Relaxed point defects in Sr6Fe4O13 (Cmmm)

Each is one defect in a periodic cell, named by the atoms that it adds and removes. Nearby atoms may have rearranged, and its site needn't be the most stable one. Unless it was free, the lattice is the bulk crystal's, which may come from another functional.

One interstitial O atom (Fe8O27Sr12), relaxed in r2SCAN+U with the lattice free:
47
Lattice="0.0002 5.4746 5.4733 -0.0003 -5.4746 5.4732 10.0556 -8.2114 -0.0001" pbc="T T T"
O 8.246 -6.773 1.434
O 1.94 -1.373 1.372
Sr 3.651 -5.48 2.737
O 6.064 -5.451 2.737
Fe 7.994 -5.47 2.737
O 0.037 -2.735 2.737
Fe 1.962 -2.735 2.737
O 3.874 -2.73 2.736
Sr 6.394 -2.747 2.737
Sr 0.007 -0.075 2.736
O 8.246 -6.773 4.039
O 8.256 -4.172 4.036
O 1.817 1.432 4.041
O 8.134 -9.567 4.125
O 1.937 -4.097 4.106
O 1.94 -1.372 4.102
Sr 0.006 -2.738 5.4
Sr 3.688 -8.212 5.47
O 6.22 -8.213 5.488
Fe 8.149 -8.212 5.476
O 10.048 -8.212 5.471
Fe 1.934 -5.474 5.477
O 3.874 -5.474 5.483
Sr 6.386 -5.474 5.465
Sr 3.688 -2.738 5.478
O 6.221 -2.738 5.458
Fe 8.149 -2.737 5.471
O 10.048 -2.737 5.477
Fe 1.935 0.001 5.47
O 3.874 0.002 5.464
Sr 6.387 0.001 5.482
Sr 0.007 2.737 5.546
O 8.14 -6.861 6.825
O 8.134 -4.092 6.822
O 1.937 1.376 6.84
O 8.255 -9.646 6.911
O 1.817 -4.043 6.906
O 1.82 -1.435 6.903
Sr 3.681 -5.469 8.21
O 6.167 -5.492 8.21
Fe 8.087 -5.477 8.21
O 4.003 -2.75 8.21
Fe 2.079 -2.74 8.21
Sr 6.421 -2.726 8.21
Sr 0.007 0.074 8.21
O 1.821 -1.435 9.517
O 8.14 -6.861 9.594
